Relaxed surfaces of CeTi2O6 (C2/m)

Miller indices refer to the conventional cell with roughly a = 9.8 Å, b = 3.8 Å, c = 6.9 Å, beta = 119.2°. A slab's termination, or an adsorbate's site, needn't be the most stable one. Unless it was free, the lattice is the bulk crystal's, which may come from another functional.

A (20-1) slab with H added as an adsorbate (4 Ce, 1 H, 24 O and 8 Ti atoms, net moment 0.8 μB), relaxed in r2SCAN with the first 12 atoms held:
37
Lattice="1.88 6.2362 0 -7.5202 0 0 0 0 23.7436" pbc="T T F"
O -3.766 4.113 6.56
O -0.004 4.114 6.559
O -5.645 1.439 7
O -1.885 1.439 6.999
Ti -3.765 5.727 7.285
Ti -0.005 5.727 7.284
O -5.645 5.983 7.592
O -1.885 5.984 7.59
Ce -3.765 2.35 7.914
Ce -0.005 2.351 7.914
O -3.765 5.224 9.118
O -0.005 5.223 9.117
O -5.638 3.317 8.983
O -1.88 3.317 8.973
Ti -1.887 5.071 9.537
Ti -5.65 5.072 9.566
O -3.749 0.994 9.919
O -0.016 1.019 9.939
O -1.871 5.087 11.34
O -5.662 5.096 11.357
Ti -3.753 0.931 11.686
Ti -0.006 0.971 11.707
O -5.643 0.835 12.17
O -1.882 0.943 12.219
O -3.794 2.732 12.261
O 0.022 2.762 12.355
Ce -1.941 3.661 13.227
Ce -5.582 3.634 13.309
O -3.729 0.022 13.69
O -0.034 0.022 13.71
Ti -5.641 0.284 13.987
Ti -1.877 0.379 14.066
O -3.754 4.579 14.26
O -0.005 4.602 14.661
O -5.648 1.857 14.764
O -1.88 1.916 14.812
H -0.058 4.201 15.536

A (20-1) slab with H added as an adsorbate (4 Ce, 1 H, 24 O and 8 Ti atoms, net moment 0.7 μB), relaxed in r2SCAN with the first 12 atoms held:
37
Lattice="1.88 6.2362 0 -7.5202 0 0 0 0 23.7436" pbc="T T F"
O -3.766 4.113 6.56
O -0.004 4.114 6.559
O -5.645 1.439 7
O -1.885 1.439 6.999
Ti -3.765 5.727 7.285
Ti -0.005 5.727 7.284
O -5.645 5.983 7.592
O -1.885 5.984 7.59
Ce -3.765 2.35 7.914
Ce -0.005 2.351 7.914
O -3.765 5.224 9.118
O -0.005 5.223 9.117
O -5.642 3.311 8.997
O -1.88 3.335 8.987
Ti -5.648 5.042 9.501
Ti -1.886 5.084 9.593
O -3.777 1.035 9.93
O 0.005 1.04 9.917
O -5.669 5.095 11.341
O -1.856 5.083 11.375
Ti -0.003 0.77 11.639
Ti -3.769 1.085 11.711
O -5.654 0.826 12.136
O -1.877 0.862 12.126
O -3.79 2.818 12.386
O 0.013 2.66 12.592
Ce -1.94 3.887 13.442
H -0.015 2.232 13.473
Ce -5.581 3.882 13.521
O 0.002 0.135 13.705
O -3.771 0.21 13.685
Ti -5.637 0.44 14.017
Ti -1.897 0.417 13.989
O -0.023 4.753 14.355
O -3.738 4.784 14.451
O -1.82 2.02 14.722
O -5.701 2.02 14.781

A (20-1) slab with H added as an adsorbate (4 Ce, 1 H, 24 O and 8 Ti atoms, net moment 0.8 μB), relaxed in r2SCAN with the first 12 atoms held:
37
Lattice="1.88 6.2362 0 -7.5202 0 0 0 0 23.7436" pbc="T T F"
O -3.766 4.113 6.56
O -0.004 4.114 6.559
O -5.645 1.439 7
O -1.885 1.439 6.999
Ti -3.765 5.727 7.285
Ti -0.005 5.727 7.284
O -5.645 5.983 7.592
O -1.885 5.984 7.59
Ce -3.765 2.35 7.914
Ce -0.005 2.351 7.914
O -3.765 5.224 9.118
O -0.005 5.223 9.117
O -5.645 3.315 8.979
O -1.886 3.32 9.003
Ti -5.646 5.067 9.537
Ti -1.881 5.071 9.587
O -3.772 1.011 9.917
O 0 1.017 9.903
O -5.692 5.104 11.331
O -1.842 5.104 11.386
Ti -3.775 1.006 11.688
Ti -0.001 0.975 11.671
O -5.645 0.762 12.171
O -1.889 0.95 12.2
O 0.057 2.738 12.26
O -3.83 2.766 12.273
Ce -5.674 3.797 13.245
Ce -1.855 3.619 13.29
O -0.003 0.033 13.659
O -3.783 0.251 13.776
Ti -5.631 0.218 13.986
Ti -1.875 0.335 14.013
O -3.738 4.642 14.277
O -0.042 4.632 14.256
O -1.706 1.888 14.82
O -5.914 1.868 14.939
H -6.806 1.977 15.305

A (20-1) slab (4 Ce, 24 O and 8 Ti atoms), relaxed in r2SCAN with the first 12 atoms held:
36
Lattice="1.88 6.2362 0 -7.5202 0 0 0 0 23.7436" pbc="T T F"
O -3.766 4.113 6.56
O -0.004 4.114 6.559
O -5.645 1.439 7
O -1.885 1.439 6.999
Ti -3.765 5.727 7.285
Ti -0.005 5.727 7.284
O -5.645 5.983 7.592
O -1.885 5.984 7.59
Ce -3.765 2.35 7.914
Ce -0.005 2.351 7.914
O -3.765 5.224 9.118
O -0.005 5.223 9.117
O -5.645 3.315 8.968
O -1.886 3.315 8.965
Ti -5.645 5.075 9.569
Ti -1.885 5.075 9.57
O -3.764 1.015 9.892
O -0.005 1.018 9.891
O -5.646 5.094 11.35
O -1.885 5.089 11.351
Ti -3.765 1.033 11.673
Ti -0.005 1.031 11.672
O -5.645 0.884 12.125
O -1.885 0.886 12.125
O -3.765 2.792 12.276
O -0.004 2.792 12.279
Ce -5.645 3.758 13.33
Ce -1.884 3.759 13.329
O -3.765 0.121 13.652
O -0.005 0.12 13.652
Ti -5.645 0.378 13.957
Ti -1.885 0.38 13.957
O -3.764 4.665 14.243
O -0.004 4.666 14.245
O -5.646 1.99 14.685
O -1.884 1.99 14.686
